Relaxed structures: TiNi6Ge

In TiNi6Ge, every Ge atom was replaced by Si or Pb. Each began in the structure of TiNi6Ge, and the atoms and the lattice relaxed within its symmetry.

TiNi6Ge (P4/mmm), relaxed in BLYP (VASP):
{"group": "P4/mmm", "cell": {"a": 3.661, "c": 7.285}, "sites": [["Ge", "1b", 0, 0, 0.5], ["Ni", "1c", 0.5, 0.5, 0], ["Ni", "1d", 0.5, 0.5, 0.5], ["Ni", "4i", 0, 0.5, 0.2494], ["Ti", "1a", 0, 0, 0]]}

TiNi6Ge (P4/mmm), relaxed in r2SCAN+rVV10 (our DFT code):
{"group": "P4/mmm", "cell": {"a": 3.549, "c": 7.047}, "sites": [["Ge", "1b", 0, 0, 0.5], ["Ni", "1c", 0.5, 0.5, 0], ["Ni", "1d", 0.5, 0.5, 0.5], ["Ni", "4i", 0, 0.5, 0.2525], ["Ti", "1a", 0, 0, 0]]}

TiNi6Ge (P4/mmm), relaxed in rMS-RPBEl (VASP):
{"group": "P4/mmm", "cell": {"a": 3.561, "c": 7.109}, "sites": [["Ge", "1b", 0, 0, 0.5], ["Ni", "1c", 0.5, 0.5, 0], ["Ni", "1d", 0.5, 0.5, 0.5], ["Ni", "4i", 0, 0.5, 0.2525], ["Ti", "1a", 0, 0, 0]]}

TiNi6Ge (P4/mmm), relaxed in HSE06 (our DFT code):
{"group": "P4/mmm", "cell": {"a": 3.556, "c": 7.055}, "sites": [["Ge", "1b", 0, 0, 0.5], ["Ni", "1c", 0.5, 0.5, 0], ["Ni", "1d", 0.5, 0.5, 0.5], ["Ni", "4i", 0, 0.5, 0.2521], ["Ti", "1a", 0, 0, 0]]}

TiNi6Ge (P4/mmm), relaxed in WC (SIESTA):
{"group": "P4/mmm", "cell": {"a": 3.558, "c": 7.063}, "sites": [["Ge", "1b", 0, 0, 0.5], ["Ni", "1c", 0.5, 0.5, 0], ["Ni", "1d", 0.5, 0.5, 0.5], ["Ni", "4i", 0, 0.5, 0.2506], ["Ti", "1a", 0, 0, 0]]}

TiNi6Si (P4/mmm), relaxed in r2SCAN (our DFT code):
{"group": "P4/mmm", "cell": {"a": 3.534, "c": 6.972}, "sites": [["Ni", "1c", 0.5, 0.5, 0], ["Ni", "1d", 0.5, 0.5, 0.5], ["Ni", "4i", 0, 0.5, 0.259], ["Si", "1b", 0, 0, 0.5], ["Ti", "1a", 0, 0, 0]]}

TiNi6Si (P4/mmm), relaxed in BLYP (VASP):
{"group": "P4/mmm", "cell": {"a": 3.63, "c": 7.162}, "sites": [["Ni", "1c", 0.5, 0.5, 0], ["Ni", "1d", 0.5, 0.5, 0.5], ["Ni", "4i", 0, 0.5, 0.2576], ["Si", "1b", 0, 0, 0.5], ["Ti", "1a", 0, 0, 0]]}

TiNi6Si (P4/mmm), relaxed in r2SCAN+rVV10 (our DFT code):
{"group": "P4/mmm", "cell": {"a": 3.524, "c": 6.954}, "sites": [["Ni", "1c", 0.5, 0.5, 0], ["Ni", "1d", 0.5, 0.5, 0.5], ["Ni", "4i", 0, 0.5, 0.2588], ["Si", "1b", 0, 0, 0.5], ["Ti", "1a", 0, 0, 0]]}

TiNi6Si (P4/mmm), relaxed in rMS-RPBEl (VASP):
{"group": "P4/mmm", "cell": {"a": 3.538, "c": 7.007}, "sites": [["Ni", "1c", 0.5, 0.5, 0], ["Ni", "1d", 0.5, 0.5, 0.5], ["Ni", "4i", 0, 0.5, 0.2588], ["Si", "1b", 0, 0, 0.5], ["Ti", "1a", 0, 0, 0]]}

TiNi6Si (P4/mmm), relaxed in HSE06 (our DFT code):
{"group": "P4/mmm", "cell": {"a": 3.53, "c": 6.96}, "sites": [["Ni", "1c", 0.5, 0.5, 0], ["Ni", "1d", 0.5, 0.5, 0.5], ["Ni", "4i", 0, 0.5, 0.2586], ["Si", "1b", 0, 0, 0.5], ["Ti", "1a", 0, 0, 0]]}

TiNi6Si (P4/mmm), relaxed in WC (SIESTA):
{"group": "P4/mmm", "cell": {"a": 3.529, "c": 6.989}, "sites": [["Ni", "1c", 0.5, 0.5, 0], ["Ni", "1d", 0.5, 0.5, 0.5], ["Ni", "4i", 0, 0.5, 0.257], ["Si", "1b", 0, 0, 0.5], ["Ti", "1a", 0, 0, 0]]}

TiNi6Pb (P4/mmm), relaxed in PBEsol (our DFT code):
{"group": "P4/mmm", "cell": {"a": 3.659, "c": 7.297}, "sites": [["Ni", "1c", 0.5, 0.5, 0], ["Ni", "1d", 0.5, 0.5, 0.5], ["Ni", "4i", 0, 0.5, 0.233], ["Pb", "1b", 0, 0, 0.5], ["Ti", "1a", 0, 0, 0]]}

TiNi6Pb (P4/mmm), relaxed in BLYP (VASP):
{"group": "P4/mmm", "cell": {"a": 3.781, "c": 7.575}, "sites": [["Ni", "1c", 0.5, 0.5, 0], ["Ni", "1d", 0.5, 0.5, 0.5], ["Ni", "4i", 0, 0.5, 0.2281], ["Pb", "1b", 0, 0, 0.5], ["Ti", "1a", 0, 0, 0]]}

TiNi6Pb (P4/mmm), relaxed in r2SCAN+rVV10 (our DFT code):
{"group": "P4/mmm", "cell": {"a": 3.66, "c": 7.294}, "sites": [["Ni", "1c", 0.5, 0.5, 0], ["Ni", "1d", 0.5, 0.5, 0.5], ["Ni", "4i", 0, 0.5, 0.2333], ["Pb", "1b", 0, 0, 0.5], ["Ti", "1a", 0, 0, 0]]}

TiNi6Pb (P4/mmm), relaxed in rMS-RPBEl (VASP):
{"group": "P4/mmm", "cell": {"a": 3.686, "c": 7.334}, "sites": [["Ni", "1c", 0.5, 0.5, 0], ["Ni", "1d", 0.5, 0.5, 0.5], ["Ni", "4i", 0, 0.5, 0.2334], ["Pb", "1b", 0, 0, 0.5], ["Ti", "1a", 0, 0, 0]]}

TiNi6Pb (P4/mmm), relaxed in HSE06 (our DFT code):
{"group": "P4/mmm", "cell": {"a": 3.669, "c": 7.303}, "sites": [["Ni", "1c", 0.5, 0.5, 0], ["Ni", "1d", 0.5, 0.5, 0.5], ["Ni", "4i", 0, 0.5, 0.2328], ["Pb", "1b", 0, 0, 0.5], ["Ti", "1a", 0, 0, 0]]}

TiNi6Pb (P4/mmm), relaxed in WC (SIESTA):
{"group": "P4/mmm", "cell": {"a": 3.681, "c": 7.29}, "sites": [["Ni", "1c", 0.5, 0.5, 0], ["Ni", "1d", 0.5, 0.5, 0.5], ["Ni", "4i", 0, 0.5, 0.2305], ["Pb", "1b", 0, 0, 0.5], ["Ti", "1a", 0, 0, 0]]}

TiNi6Pb (P4/mmm), held on the lattice of TiNi6Ge, relaxed in r2SCAN (our DFT code):
{"group": "P4/mmm", "cell": {"a": 3.56, "c": 7.069}, "sites": [["Ni", "1c", 0.5, 0.5, 0], ["Ni", "1d", 0.5, 0.5, 0.5], ["Ni", "4i", 0, 0.5, 0.2349], ["Pb", "1b", 0, 0, 0.5], ["Ti", "1a", 0, 0, 0]]}

TiNi6Pb (P4/mmm), held on the lattice of TiNi6Ge, relaxed in PBEsol (our DFT code):
{"group": "P4/mmm", "cell": {"a": 3.548, "c": 7.057}, "sites": [["Ni", "1c", 0.5, 0.5, 0], ["Ni", "1d", 0.5, 0.5, 0.5], ["Ni", "4i", 0, 0.5, 0.2349], ["Pb", "1b", 0, 0, 0.5], ["Ti", "1a", 0, 0, 0]]}

TiNi6Pb (P4/mmm), held on the lattice of TiNi6Ge, relaxed in BLYP (VASP):
{"group": "P4/mmm", "cell": {"a": 3.661, "c": 7.287}, "sites": [["Ni", "1c", 0.5, 0.5, 0], ["Ni", "1d", 0.5, 0.5, 0.5], ["Ni", "4i", 0, 0.5, 0.2321], ["Pb", "1b", 0, 0, 0.5], ["Ti", "1a", 0, 0, 0]]}

TiNi6Pb (P4/mmm), held on the lattice of TiNi6Ge, relaxed in r2SCAN+rVV10 (our DFT code):
{"group": "P4/mmm", "cell": {"a": 3.549, "c": 7.047}, "sites": [["Ni", "1c", 0.5, 0.5, 0], ["Ni", "1d", 0.5, 0.5, 0.5], ["Ni", "4i", 0, 0.5, 0.2351], ["Pb", "1b", 0, 0, 0.5], ["Ti", "1a", 0, 0, 0]]}

TiNi6Pb (P4/mmm), held on the lattice of TiNi6Ge, relaxed in rMS-RPBEl (VASP):
{"group": "P4/mmm", "cell": {"a": 3.561, "c": 7.109}, "sites": [["Ni", "1c", 0.5, 0.5, 0], ["Ni", "1d", 0.5, 0.5, 0.5], ["Ni", "4i", 0, 0.5, 0.2354], ["Pb", "1b", 0, 0, 0.5], ["Ti", "1a", 0, 0, 0]]}

TiNi6Pb (P4/mmm), held on the lattice of TiNi6Ge, relaxed in HSE06 (our DFT code):
{"group": "P4/mmm", "cell": {"a": 3.556, "c": 7.055}, "sites": [["Ni", "1c", 0.5, 0.5, 0], ["Ni", "1d", 0.5, 0.5, 0.5], ["Ni", "4i", 0, 0.5, 0.2349], ["Pb", "1b", 0, 0, 0.5], ["Ti", "1a", 0, 0, 0]]}

TiNi6Pb (P4/mmm), held on the lattice of TiNi6Ge, relaxed in WC (SIESTA):
{"group": "P4/mmm", "cell": {"a": 3.558, "c": 7.064}, "sites": [["Ni", "1c", 0.5, 0.5, 0], ["Ni", "1d", 0.5, 0.5, 0.5], ["Ni", "4i", 0, 0.5, 0.2325], ["Pb", "1b", 0, 0, 0.5], ["Ti", "1a", 0, 0, 0]]}
